Relaxed point defects in Pt3Sn5Pb4O24 (P2)

Each is one defect in a periodic cell, named by the atoms that it adds and removes. Nearby atoms may have rearranged, and its site needn't be the most stable one. Unless it was free, the lattice is the bulk crystal's, which may come from another functional.

One O vacancy (O47Pb8Pt6Sn10, charge +2), loosely relaxed in r2SCAN:
71
Lattice="0.0036 0 9.5597 9.5604 0 0.0035 0 9.7822 0" pbc="T T T"
Pb 4.733 6.518 0.047
Pb 9.528 6.515 0.034
O 8.757 1.623 0.915
O 3.849 8.243 0.948
O 3.859 4.816 0.989
O 8.599 4.809 0.982
O 8.671 8.269 0.97
O 1.51 9.743 1.313
O 1.567 3.352 1.384
O 6.216 3.335 1.45
O 1.55 6.474 1.509
O 6.343 6.501 1.471
O 6.191 9.722 1.456
Pb 7.208 1.63 2.403
Pt 2.41 4.87 2.38
Pt 7.153 4.886 2.384
Sn 2.365 8.151 2.388
Sn 7.185 8.15 2.421
Pb 2.26 1.626 2.456
O 8.074 6.465 3.215
O 3.336 3.324 3.26
O 8.071 3.367 3.319
O 3.23 6.488 3.279
O 3.356 9.747 3.259
O 8.094 9.723 3.409
O 0.978 4.797 3.79
O 5.715 4.841 3.802
O 0.89 8.264 3.822
O 0.799 1.622 3.921
O 5.672 1.639 3.898
O 5.713 8.211 3.851
Sn 4.789 0.002 4.788
Pt 9.553 -0.001 4.788
Sn 4.798 3.283 4.776
Sn 9.54 3.286 4.8
Pb 0.024 6.496 4.754
Pb 4.756 6.51 4.814
O 3.902 1.648 5.661
O 8.715 1.602 5.682
O 8.609 4.823 5.734
O 3.813 8.233 5.728
O 8.702 8.247 5.703
O 3.821 4.814 5.773
O 6.428 6.499 6.174
O 1.45 9.722 6.163
O 1.456 3.366 6.27
O 6.216 3.352 6.303
O 1.536 6.466 6.293
O 6.195 9.721 6.32
Pb 2.362 1.631 7.142
Pt 7.195 4.906 7.134
Sn 7.252 8.14 7.136
Pb 7.193 1.633 7.182
Pt 2.382 4.888 7.196
Sn 2.339 8.151 7.175
O 8.138 6.478 7.946
O 3.222 6.501 8.083
O 3.278 3.334 8.172
O 7.993 3.369 8.164
O 3.313 9.72 8.156
O 8.034 9.733 8.253
O 5.758 4.957 8.519
O 0.94 4.839 8.595
O 5.77 8.09 8.558
O 0.843 8.249 8.605
O 0.825 1.607 8.651
O 5.481 1.641 8.849
Sn 4.888 3.445 9.445
Sn 4.893 9.619 9.445
Sn 9.562 3.284 9.536
Pt 9.555 0.015 9.562

One O vacancy (O47Pb8Pt6Sn10, charge +1, atomic moments summing to 0.8 μB), loosely relaxed in r2SCAN:
71
Lattice="0.0036 0 9.5597 9.5604 0 0.0035 0 9.7822 0" pbc="T T T"
Pb 9.542 6.508 0.02
Pb 4.721 6.517 0.057
O 8.737 1.61 0.906
O 3.867 4.805 1.031
O 8.58 4.823 0.97
O 3.86 8.243 0.984
O 8.656 8.253 0.956
O 1.459 9.687 1.321
O 6.234 3.337 1.435
O 1.475 3.403 1.442
O 1.586 6.479 1.456
O 6.343 6.503 1.466
O 6.206 9.722 1.452
Pb 2.467 1.62 2.297
Pb 7.208 1.634 2.409
Pt 2.385 4.894 2.404
Pt 7.147 4.888 2.381
Sn 2.338 8.15 2.401
Sn 7.19 8.153 2.419
O 8.058 6.467 3.226
O 8.054 3.37 3.337
O 3.221 6.499 3.298
O 3.224 3.389 3.414
O 3.3 9.659 3.383
O 8.077 9.731 3.433
O 0.865 1.597 3.802
O 5.584 1.642 3.823
O 5.697 4.839 3.783
O 0.929 4.858 3.768
O 0.827 8.222 3.794
O 5.724 8.21 3.852
Pt 0.032 0.012 4.746
Sn 0.062 3.262 4.716
Sn 4.781 3.289 4.784
Pb 4.763 6.511 4.806
Pb 9.528 6.502 4.815
Sn 4.777 9.777 4.797
O 3.976 1.648 5.744
O 8.801 1.62 5.674
O 3.888 4.834 5.847
O 8.656 4.776 5.762
O 3.898 8.212 5.826
O 8.735 8.286 5.751
O 6.471 6.492 6.141
O 1.518 9.719 6.098
O 6.267 3.346 6.249
O 1.526 3.371 6.207
O 1.588 6.471 6.25
O 6.246 9.731 6.259
Pb 2.354 1.63 7.14
Pt 7.203 4.896 7.13
Sn 7.23 8.147 7.142
Pb 7.225 1.638 7.157
Pt 2.387 4.891 7.199
Sn 2.346 8.153 7.179
O 8.108 6.481 7.966
O 3.235 3.336 8.206
O 7.982 3.367 8.181
O 3.148 6.499 8.159
O 3.273 9.726 8.19
O 8.012 9.739 8.249
O 0.899 4.825 8.547
O 5.721 4.939 8.498
O 5.723 8.12 8.545
O 0.802 1.602 8.64
O 0.802 8.248 8.556
O 5.495 1.644 8.806
Sn 4.864 3.422 9.465
Sn 4.856 9.653 9.48
Pt 9.539 -0.001 9.555
Sn 9.559 3.281 9.56

One Pb vacancy (O48Pb7Pt6Sn10, charge -4), loosely relaxed in r2SCAN:
71
Lattice="0.0036 0 9.5597 9.5604 0 0.0035 0 9.7822 0" pbc="T T T"
Pb 9.557 6.515 0.004
O 8.663 1.619 0.821
O 3.933 1.69 0.872
O 8.622 8.259 0.878
O 8.631 4.821 0.991
O 3.8 4.886 1.04
O 3.796 8.328 0.984
O 1.44 3.351 1.482
O 6.304 3.359 1.459
O 6.358 6.431 1.457
O 1.332 9.734 1.486
O 6.243 9.742 1.472
O 1.444 6.465 1.595
Pb 2.415 1.617 2.337
Sn 2.413 8.139 2.34
Sn 7.109 8.091 2.307
Pb 7.202 1.62 2.406
Pt 2.388 4.87 2.401
Pt 7.187 4.904 2.387
O 8.104 3.314 3.335
O 8.061 6.503 3.256
O 3.272 3.335 3.365
O 3.175 6.479 3.353
O 3.262 9.724 3.416
O 8.115 9.677 3.362
O 0.94 4.806 3.836
O 5.752 4.834 3.813
O 0.914 8.227 3.841
O 5.687 8.217 3.805
O 0.872 1.583 3.891
O 5.61 1.649 3.852
Sn 4.781 0 4.779
Sn 0.004 3.248 4.774
Sn 4.781 3.292 4.776
Pb 4.779 6.511 4.781
Pb 9.559 6.497 4.783
Pt 0.001 9.752 4.776
O 3.954 1.65 5.706
O 8.692 1.584 5.661
O 3.805 4.83 5.744
O 8.622 4.801 5.718
O 8.647 8.229 5.719
O 3.877 8.22 5.758
O 6.298 9.723 6.143
O 1.449 3.314 6.231
O 6.28 3.336 6.201
O 6.392 6.479 6.201
O 1.448 9.678 6.195
O 1.51 6.504 6.294
Pb 2.363 1.622 7.151
Pb 7.149 1.615 7.216
Pt 2.373 4.907 7.172
Pt 7.176 4.868 7.154
Sn 7.149 8.137 7.219
Sn 2.449 8.093 7.253
O 8.132 6.464 7.95
O 8.12 3.35 8.075
O 3.254 3.361 8.104
O 3.201 6.431 8.103
O 3.312 9.741 8.093
O 8.228 9.735 8.072
O 5.769 4.89 8.52
O 0.928 4.826 8.566
O 5.768 8.327 8.576
O 0.901 1.617 8.736
O 5.631 1.689 8.684
O 0.933 8.258 8.679
Pt 9.562 0.011 9.56
Sn 0.004 3.284 9.554
Sn 4.785 3.506 9.557
Sn 4.783 9.733 9.559

One Pb vacancy (O48Pb7Pt6Sn10, charge -3, atomic moments summing to 0.9 μB), relaxed in r2SCAN:
71
Lattice="0.0036 0 9.5597 9.5604 0 0.0035 0 9.7822 0" pbc="T T T"
Pb 9.559 6.517 0.003
O 8.653 1.621 0.812
O 3.928 1.691 0.875
O 8.614 8.255 0.87
O 8.618 4.825 0.982
O 3.78 4.894 1.033
O 3.793 8.32 0.981
O 1.44 3.356 1.487
O 6.288 3.368 1.452
O 6.333 6.413 1.46
O 1.328 9.736 1.488
O 6.24 9.743 1.472
O 1.446 6.463 1.596
Pb 2.406 1.611 2.345
Sn 2.413 8.146 2.341
Sn 7.107 8.094 2.304
Pb 7.205 1.617 2.408
Pt 2.389 4.876 2.398
Pt 7.183 4.905 2.385
O 8.059 6.498 3.247
O 8.103 3.324 3.33
O 3.175 6.476 3.349
O 3.274 3.342 3.357
O 3.265 9.727 3.414
O 8.116 9.675 3.361
O 0.95 4.807 3.825
O 5.744 4.835 3.802
O 0.914 8.227 3.841
O 5.688 8.214 3.803
O 0.868 1.585 3.893
O 5.613 1.654 3.852
Sn 4.781 0.002 4.779
Sn 0.002 3.245 4.775
Sn 4.782 3.291 4.777
Pb 4.78 6.515 4.78
Pb 9.56 6.506 4.782
Pt 0.001 9.753 4.777
O 8.694 1.586 5.661
O 3.951 1.655 5.706
O 8.609 4.804 5.729
O 8.647 8.229 5.718
O 3.817 4.833 5.755
O 3.876 8.216 5.757
O 6.295 9.726 6.146
O 1.451 3.323 6.235
O 6.283 3.343 6.205
O 6.391 6.476 6.207
O 1.447 9.676 6.196
O 1.51 6.498 6.301
Pb 2.36 1.618 7.149
Pb 7.157 1.61 7.211
Pt 2.378 4.906 7.172
Pt 7.174 4.874 7.16
Sn 7.15 8.144 7.219
Sn 2.452 8.095 7.253
O 8.127 6.462 7.954
O 3.271 3.37 8.11
O 8.12 3.355 8.071
O 3.224 6.416 8.1
O 3.318 9.743 8.09
O 8.233 9.736 8.07
O 5.787 4.896 8.527
O 0.942 4.828 8.575
O 5.77 8.318 8.579
O 0.911 1.62 8.745
O 5.635 1.69 8.682
O 0.942 8.256 8.685
Pt 9.562 0.011 9.56
Sn 0.004 3.284 9.555
Sn 4.783 3.453 9.559
Sn 4.782 9.723 9.558

One Pt vacancy (O48Pb8Pt5Sn10, charge -4), loosely relaxed in r2SCAN:
71
Lattice="0.0036 0 9.5597 9.5604 0 0.0035 0 9.7822 0" pbc="T T T"
Sn 4.786 3.31 0.007
Pb 0.062 6.506 0.069
Pb 4.706 6.458 0.079
O 8.551 1.574 0.743
O 3.937 1.633 0.863
O 3.881 4.797 0.947
O 8.513 4.824 0.887
O 3.855 8.251 0.943
O 8.571 8.263 0.876
O 1.416 0.024 1.391
O 1.348 3.257 1.373
O 6.279 3.33 1.468
O 6.32 6.51 1.522
O 1.444 6.664 1.533
O 6.216 9.714 1.491
Pb 7.207 1.628 2.408
Pb 2.368 1.803 2.368
Pt 7.172 4.888 2.381
Sn 2.361 8.204 2.371
Sn 7.203 8.154 2.403
O 8.065 6.486 3.222
O 3.323 0.015 3.319
O 8.097 3.357 3.295
O 3.384 3.224 3.439
O 3.221 6.712 3.376
O 8.163 9.721 3.359
O 0.834 1.605 3.929
O 0.959 4.772 3.852
O 5.8 4.833 3.86
O 5.793 8.238 3.878
O 0.893 8.294 3.858
O 5.785 1.6 3.998
Pb 0.127 6.449 4.664
Pb 4.709 6.506 4.721
Sn 0.016 3.308 4.776
Sn 4.786 3.264 4.785
Sn 4.773 9.772 4.772
Pt 9.554 9.779 4.795
O 8.702 1.626 5.655
O 8.59 4.848 5.748
O 8.687 8.176 5.682
O 4.022 1.599 5.806
O 3.894 4.827 5.84
O 3.893 8.251 5.821
O 6.277 3.349 6.228
O 6.306 6.486 6.246
O 1.456 9.724 6.162
O 6.261 9.681 6.243
O 1.48 3.347 6.274
O 1.53 6.49 6.319
Pb 2.382 1.626 7.173
Pb 7.191 1.62 7.158
Pt 2.392 4.888 7.187
Pt 7.18 4.894 7.151
Sn 7.203 8.104 7.156
Sn 2.364 8.157 7.171
O 8.083 6.475 8.037
O 3.285 3.338 8.113
O 8.095 3.357 8.067
O 3.211 6.508 8.078
O 3.295 9.71 8.149
O 8.107 9.691 8.128
O 0.743 1.573 8.55
O 0.904 4.827 8.532
O 5.764 4.844 8.557
O 5.722 8.167 8.623
O 0.864 8.258 8.569
O 5.671 1.643 8.656
Pt 9.53 -0.001 9.53
Sn 9.552 3.257 9.549
Sn 4.807 9.772 9.55

One Sn vacancy (O48Pb8Pt6Sn9, charge -4), loosely relaxed in r2SCAN:
71
Lattice="0.0036 0 9.5597 9.5604 0 0.0035 0 9.7822 0" pbc="T T T"
Pb 9.559 6.224 0.006
Pb 4.78 6.513 0.002
O 8.782 1.485 0.868
O 3.881 1.641 0.85
O 8.66 8.1 0.944
O 3.843 8.212 0.949
O 3.846 4.845 1
O 8.5 4.782 1.04
O 1.443 9.651 1.367
O 6.198 3.379 1.5
O 1.464 3.506 1.49
O 6.219 9.699 1.452
O 1.543 6.493 1.583
O 6.259 6.517 1.553
Pb 2.199 1.706 2.213
Pb 7.299 1.666 2.29
Pt 2.425 4.892 2.438
Pt 7.139 4.921 2.412
Sn 2.39 8.178 2.412
Sn 7.213 8.17 2.382
O 3.293 0.011 3.293
O 3.296 3.314 3.337
O 7.992 6.501 3.317
O 3.265 6.567 3.325
O 8.05 3.393 3.374
O 8.106 9.719 3.41
O 0.984 4.837 3.84
O 5.692 4.85 3.835
O 0.882 8.241 3.838
O 5.724 8.266 3.829
O 0.83 1.6 3.894
O 5.696 1.652 3.85
Sn 4.783 0.06 4.779
Sn 0.004 3.277 4.776
Sn 4.783 3.27 4.777
Pb 4.78 6.543 4.785
Pb 9.56 6.507 4.785
Pt 0.003 9.78 4.777
O 8.739 1.6 5.664
O 3.873 1.654 5.711
O 3.876 4.844 5.732
O 8.578 4.832 5.716
O 8.682 8.243 5.723
O 3.841 8.269 5.733
O 1.46 9.718 6.148
O 6.261 3.314 6.226
O 1.514 3.394 6.187
O 1.589 6.501 6.228
O 6.315 6.567 6.225
O 6.271 0.008 6.269
Pt 2.425 4.921 7.148
Pt 7.14 4.89 7.121
Sn 2.351 8.17 7.18
Sn 7.177 8.175 7.152
Pb 2.268 1.666 7.265
Pb 7.36 1.703 7.337
O 3.311 6.517 8.003
O 8.026 6.489 7.976
O 3.356 3.379 8.071
O 8.099 3.5 8.066
O 3.346 9.698 8.109
O 8.124 9.654 8.19
O 1.051 4.789 8.509
O 5.72 4.846 8.562
O 0.9 8.098 8.614
O 5.722 8.209 8.611
O 0.793 1.483 8.694
O 5.687 1.641 8.712
Sn 4.784 -0.001 9.56
Sn 4.784 3.288 9.559
Pt 0.005 9.664 9.557

One Sn vacancy (O48Pb8Pt6Sn9, charge -3, atomic moments summing to 0.9 μB), loosely relaxed in r2SCAN:
71
Lattice="0.0036 0 9.5597 9.5604 0 0.0035 0 9.7822 0" pbc="T T T"
Pb 0 6.275 0
Pb 4.779 6.517 0.003
O 3.873 1.647 0.845
O 8.797 1.49 0.884
O 3.839 4.847 0.994
O 8.664 8.107 0.952
O 3.845 8.208 0.951
O 8.503 4.775 1.053
O 1.451 9.655 1.356
O 6.203 3.376 1.499
O 1.457 3.527 1.473
O 6.219 9.693 1.451
O 1.536 6.489 1.57
O 6.269 6.505 1.55
Pb 2.198 1.704 2.214
Pb 7.297 1.651 2.293
Pt 2.422 4.895 2.433
Pt 7.146 4.908 2.409
Sn 2.39 8.181 2.411
Sn 7.209 8.168 2.389
O 3.291 0.012 3.295
O 3.29 3.32 3.332
O 7.991 6.488 3.314
O 3.259 6.556 3.322
O 8.049 3.389 3.373
O 8.099 9.713 3.42
O 5.695 1.654 3.849
O 0.975 4.839 3.828
O 5.702 4.847 3.822
O 0.874 8.24 3.83
O 5.72 8.26 3.829
O 0.822 1.602 3.885
Sn 4.782 0.059 4.779
Sn 0.005 3.276 4.775
Sn 4.782 3.263 4.777
Pb 4.781 6.547 4.783
Pb 9.56 6.51 4.785
Pt 0.003 9.78 4.778
O 8.748 1.603 5.674
O 3.873 1.656 5.712
O 3.865 4.844 5.74
O 8.587 4.833 5.729
O 8.689 8.243 5.731
O 3.845 8.262 5.732
O 1.467 9.713 6.139
O 6.268 3.322 6.23
O 1.516 3.391 6.187
O 1.587 6.49 6.233
O 6.321 6.556 6.227
O 6.272 0.01 6.267
Pt 2.42 4.911 7.15
Pt 7.144 4.892 7.127
Sn 2.356 8.169 7.173
Sn 7.176 8.179 7.152
Pb 2.268 1.652 7.263
Pb 7.362 1.703 7.338
O 3.3 6.506 8.007
O 8.032 6.486 7.988
O 3.353 3.377 8.068
O 8.101 3.522 8.089
O 3.346 9.693 8.11
O 8.117 9.658 8.199
O 1.053 4.785 8.498
O 5.727 4.85 8.567
O 0.897 8.106 8.605
O 5.72 8.205 8.609
O 0.778 1.49 8.682
O 5.695 1.646 8.718
Sn 4.784 0.001 9.559
Sn 4.784 3.289 9.558
Pt 0.005 9.673 9.557

One interstitial O atom (O49Pb8Pt6Sn10, charge -2), loosely relaxed in r2SCAN:
73
Lattice="0.0036 0 9.5597 9.5604 0 0.0035 0 9.7822 0" pbc="T T T"
Sn 4.735 3.298 0.039
Sn 4.775 0.058 0.051
Sn 0.012 3.218 0.228
O 8.303 1.513 0.375
O 8.561 8.235 0.809
O 3.884 1.656 0.948
O 3.848 8.23 0.938
O 1.887 3.508 1.147
O 8.611 4.846 1.056
O 3.981 4.941 1.059
O 6.29 3.379 1.436
O 6.419 6.564 1.395
O 1.56 6.525 1.5
O 1.292 9.714 1.475
O 6.23 9.76 1.519
Pb 2.174 1.704 2.39
Pb 7.386 1.705 2.387
O 0 2.444 2.379
Pt 2.461 4.949 2.371
Pt 7.104 4.947 2.411
Sn 2.364 8.205 2.379
Sn 7.197 8.204 2.403
O 3.266 3.376 3.35
O 8.011 6.525 3.273
O 8.268 9.716 3.304
O 3.329 9.762 3.264
O 3.145 6.566 3.384
O 7.682 3.508 3.631
O 0.951 4.845 3.726
O 5.584 4.941 3.727
O 5.682 1.656 3.836
O 5.714 8.228 3.843
O 1.002 8.236 3.977
O 1.25 1.516 4.398
Sn 9.552 3.221 4.561
Sn 4.785 0.057 4.729
Sn 4.827 3.297 4.741
Pb 0.014 6.49 4.787
Pb 4.702 6.561 4.835
Pt 0.03 9.773 4.828
O 8.612 1.619 5.521
O 8.51 8.222 5.542
O 3.938 1.677 5.677
O 8.656 4.81 5.732
O 3.802 8.301 5.734
O 3.809 4.833 5.772
O 6.221 9.767 6.237
O 1.406 3.424 6.263
O 6.262 3.364 6.252
O 6.284 6.506 6.276
O 1.484 6.52 6.377
O 1.265 9.674 6.392
Pb 2.316 1.667 7.092
Pt 7.198 4.899 7.137
Sn 7.168 8.177 7.107
Pt 2.365 4.899 7.204
Sn 2.392 8.179 7.23
Pb 7.251 1.666 7.252
O 8.299 9.67 7.947
O 3.293 6.506 8.047
O 8.078 6.522 7.963
O 3.299 3.364 8.093
O 8.148 3.425 8.089
O 3.339 9.766 8.108
O 0.907 4.811 8.609
O 5.753 4.837 8.569
O 5.76 8.299 8.605
O 5.624 1.676 8.662
O 0.948 1.618 8.818
O 1.054 8.221 8.799
Pb 4.858 6.563 9.508
Pt 9.532 9.772 9.509
Pb 9.549 6.49 9.554

One interstitial Pb atom (O48Pb9Pt6Sn10, charge +4), loosely relaxed in r2SCAN:
73
Lattice="0.0036 0 9.5597 9.5604 0 0.0035 0 9.7822 0" pbc="T T T"
Pb 9.526 6.483 0.025
Sn 4.743 3.259 0.078
Sn 4.764 9.771 0.092
O 8.714 1.61 0.818
O 8.618 4.739 0.921
O 8.718 8.275 0.922
O 3.915 1.625 0.967
O 3.87 4.988 1.025
O 3.891 7.969 0.97
O 6.543 6.477 1.291
O 1.457 9.776 1.323
O 1.501 3.345 1.429
O 6.238 3.363 1.509
O 1.393 6.465 1.617
O 6.203 9.628 1.576
Pb 7.208 1.628 2.337
Sn 2.153 8.208 2.339
Pb 2.347 1.629 2.43
Pt 2.291 4.857 2.423
Pt 7.271 4.858 2.356
Pb 4.779 6.507 2.382
Sn 7.411 8.207 2.445
O 8.185 6.463 3.149
O 3.351 9.631 3.21
O 8.06 3.341 3.346
O 3.306 3.358 3.286
O 8.101 -0.001 3.457
O 3.024 6.479 3.488
O 5.655 1.625 3.821
O 5.69 4.993 3.755
O 5.67 7.965 3.805
O 0.826 8.271 3.844
O 0.941 4.742 3.857
O 0.848 1.608 3.956
Sn 4.816 3.259 4.696
Sn 4.797 9.77 4.685
Pt 9.541 0.021 4.814
Pb 0.034 6.482 4.76
Sn 9.515 3.237 4.862
Pb 4.535 6.521 5.384
O 3.922 1.629 5.617
O 8.662 1.579 5.681
O 3.685 4.682 5.707
O 8.522 4.852 5.659
O 8.665 8.209 5.671
O 3.683 8.356 5.681
O 6.245 3.373 6.192
O 6.232 9.634 6.162
O 1.386 9.773 6.219
O 1.48 6.46 6.318
O 1.339 3.322 6.422
O 6.192 6.505 6.626
Pb 2.463 1.612 7.175
Pb 7.093 1.612 7.152
Pt 2.339 4.845 7.185
Pt 7.227 4.843 7.154
Sn 2.231 8.213 7.17
Sn 7.342 8.214 7.174
O 3.372 6.504 7.722
O 8.22 3.317 7.917
O 8.096 6.458 8.014
O 8.182 -0.001 8.115
O 3.311 3.37 8.151
O 3.334 9.636 8.176
O 5.891 4.682 8.642
O 0.94 1.581 8.693
O 5.649 1.63 8.728
O 1.039 4.856 8.675
O 0.889 8.209 8.66
O 5.892 8.36 8.66
Pb 5.041 6.524 8.947
Pt 0.024 0.021 9.521
Sn 0.05 3.239 9.469

One interstitial Pb atom (O48Pb9Pt6Sn10, charge +2), loosely relaxed in r2SCAN:
73
Lattice="0.0036 0 9.5597 9.5604 0 0.0035 0 9.7822 0" pbc="T T T"
Sn 4.781 0.016 0.033
Sn 4.756 3.305 0.028
O 8.848 1.634 0.953
O 4.028 1.663 1.02
O 8.735 4.811 1.006
O 8.866 8.3 1.036
O 3.942 4.987 1.102
O 3.988 8.072 1.12
O 1.569 0.034 1.206
O 1.605 3.356 1.307
O 6.372 3.388 1.324
O 1.553 6.508 1.344
O 6.365 9.69 1.342
O 6.43 6.514 1.413
Pb 7.186 1.66 2.313
Pt 7.277 4.856 2.333
Sn 2.143 8.234 2.305
Pb 2.391 1.671 2.414
Pt 2.272 4.916 2.352
Sn 7.428 8.277 2.425
Pb 4.829 6.604 2.909
O 8.082 6.493 3.223
O 8.063 3.352 3.326
O 3.258 9.67 3.308
O 3.187 3.433 3.378
O 2.775 6.55 3.427
O 8.065 0.08 3.49
O 5.575 1.678 3.74
O 0.823 4.816 3.71
O 5.775 4.808 3.677
O 0.689 8.328 3.716
O 5.824 8.336 3.733
O 0.776 1.657 3.829
Sn 4.798 0.057 4.724
Sn 4.814 3.295 4.718
Pt 9.558 0.087 4.794
Sn 9.545 3.291 4.801
Pb 0.006 6.543 4.77
O 3.984 1.685 5.689
O 8.78 1.651 5.749
Pb 4.588 6.55 5.718
O 8.713 4.862 5.828
O 8.829 8.306 5.817
O 3.761 8.505 5.841
O 3.766 4.608 5.861
O 1.481 0.042 6.106
O 6.411 3.415 6.082
O 6.323 9.725 6.139
O 1.564 6.493 6.238
O 6.656 6.552 6.174
O 1.413 3.339 6.317
Pb 2.447 1.643 7.187
Pb 7.141 1.67 7.156
Pt 2.318 4.852 7.193
Pt 7.241 4.908 7.164
Sn 7.319 8.241 7.18
Sn 2.221 8.254 7.159
O 3.326 6.527 7.847
O 7.994 3.361 8.174
O 7.881 6.511 8.222
O 8.016 0.013 8.282
O 3.155 3.383 8.268
O 3.194 9.698 8.286
O 5.655 4.814 8.434
O 0.743 1.619 8.522
O 0.859 4.881 8.522
O 0.739 8.257 8.51
O 5.649 8.282 8.453
O 5.525 1.671 8.581
Pb 4.868 6.545 9.327
Pt 0.016 0.06 9.521
Sn 0.036 3.274 9.5
Pb 9.514 6.519 9.543

One interstitial Pb atom (O48Pb9Pt6Sn10, charge +3, atomic moments summing to 0.9 μB), loosely relaxed in r2SCAN:
73
Lattice="0.0036 0 9.5597 9.5604 0 0.0035 0 9.7822 0" pbc="T T T"
Sn 4.784 0.018 0.028
Sn 4.762 3.301 0.026
O 8.858 1.633 0.967
O 4.021 1.662 1.008
O 8.732 4.802 1.022
O 8.866 8.303 1.043
O 3.956 5.006 1.115
O 3.985 8.049 1.104
O 1.574 0.028 1.2
O 1.601 3.379 1.323
O 6.36 3.398 1.342
O 1.545 6.511 1.405
O 6.453 6.519 1.391
O 6.344 9.679 1.375
Pb 7.192 1.666 2.318
Pt 7.272 4.874 2.343
Sn 2.139 8.242 2.323
Pb 2.384 1.672 2.402
Pt 2.291 4.914 2.378
Sn 7.434 8.278 2.439
Pb 4.817 6.613 2.774
O 8.094 6.498 3.219
O 3.277 9.672 3.289
O 3.203 3.419 3.376
O 8.037 3.368 3.354
O 8.032 0.07 3.526
O 2.878 6.538 3.473
O 5.577 1.678 3.74
O 0.842 4.822 3.73
O 5.74 4.907 3.696
O 0.691 8.313 3.727
O 0.765 1.648 3.816
O 5.78 8.231 3.754
Sn 4.796 0.054 4.718
Sn 4.815 3.301 4.711
Pt 9.559 0.082 4.797
Sn 9.553 3.284 4.799
Pb 9.547 6.535 4.789
O 3.995 1.688 5.695
O 8.79 1.646 5.757
O 3.734 4.642 5.815
O 8.726 4.85 5.842
Pb 4.601 6.557 5.766
O 8.849 8.306 5.838
O 3.727 8.468 5.778
O 1.499 0.052 6.089
O 6.406 3.423 6.064
O 6.681 6.548 6.142
O 6.319 9.706 6.124
O 1.561 6.493 6.234
O 1.421 3.339 6.317
Pb 7.133 1.667 7.139
Pb 2.454 1.65 7.195
Pt 2.313 4.862 7.189
Pt 7.243 4.906 7.156
Sn 7.333 8.242 7.187
Sn 2.2 8.258 7.151
O 3.307 6.538 7.85
O 7.982 3.361 8.174
O 7.871 6.503 8.231
O 8.004 0.021 8.293
O 3.163 3.396 8.268
O 3.203 9.686 8.266
O 5.643 4.802 8.401
O 5.642 8.289 8.427
O 0.746 1.619 8.53
O 0.865 4.882 8.531
O 0.723 8.255 8.51
O 5.53 1.669 8.576
Pb 4.883 6.542 9.277
Pt 0.013 0.06 9.524
Sn 0.03 3.273 9.501
Pb 9.519 6.518 9.562

One interstitial Pb atom (O48Pb9Pt6Sn10, charge +1, atomic moments summing to 0.9 μB), loosely relaxed in r2SCAN:
73
Lattice="0.0036 0 9.5597 9.5604 0 0.0035 0 9.7822 0" pbc="T T T"
Sn 4.772 0.022 0.038
Sn 4.754 3.315 0.031
O 8.847 1.637 0.954
O 4.035 1.671 1.03
O 8.745 4.807 1.018
O 8.876 8.304 1.045
O 3.924 4.96 1.122
O 3.953 8.132 1.118
O 1.558 0.041 1.219
O 1.598 3.345 1.314
O 6.381 3.396 1.331
O 1.554 6.502 1.345
O 6.374 9.692 1.336
O 6.493 6.521 1.412
Pb 7.182 1.659 2.315
Pt 7.288 4.859 2.349
Sn 2.151 8.234 2.303
Pb 2.393 1.668 2.422
Pt 2.267 4.904 2.359
Sn 7.424 8.27 2.427
Pb 4.816 6.594 2.836
O 8.092 6.495 3.243
O 8.053 3.339 3.346
O 3.246 9.678 3.332
O 3.178 3.428 3.394
O 2.769 6.54 3.437
O 8.07 0.074 3.485
O 5.566 1.681 3.736
O 0.809 4.806 3.713
O 5.78 4.823 3.694
O 0.699 8.331 3.718
O 5.804 8.332 3.716
O 0.774 1.656 3.834
Sn 4.801 0.054 4.724
Sn 4.817 3.301 4.721
Pt 9.557 0.085 4.795
Sn 9.539 3.287 4.808
Pb 0.016 6.537 4.77
O 4.001 1.687 5.696
Pb 4.582 6.552 5.662
O 8.776 1.645 5.754
O 8.729 4.863 5.84
O 8.826 8.303 5.816
O 3.768 4.595 5.872
O 3.774 8.533 5.872
O 1.47 0.038 6.115
O 6.426 3.407 6.072
O 6.349 9.731 6.107
O 1.561 6.494 6.231
O 6.656 6.542 6.178
O 1.414 3.327 6.312
Pb 2.45 1.642 7.184
Pb 7.136 1.663 7.161
Pt 2.312 4.85 7.188
Pt 7.246 4.896 7.162
Sn 7.313 8.237 7.171
Sn 2.229 8.252 7.161
O 3.295 6.531 7.836
O 7.997 3.35 8.179
O 7.878 6.506 8.225
O 8.03 0.01 8.271
O 3.141 3.383 8.273
O 3.173 9.709 8.3
O 5.657 4.77 8.399
O 5.658 8.343 8.425
O 0.741 1.621 8.523
O 0.85 4.884 8.521
O 0.738 8.259 8.51
O 5.517 1.675 8.582
Pb 4.892 6.551 9.283
Pt 0.017 0.064 9.522
Sn 0.036 3.275 9.501
Pb 9.512 6.521 9.548
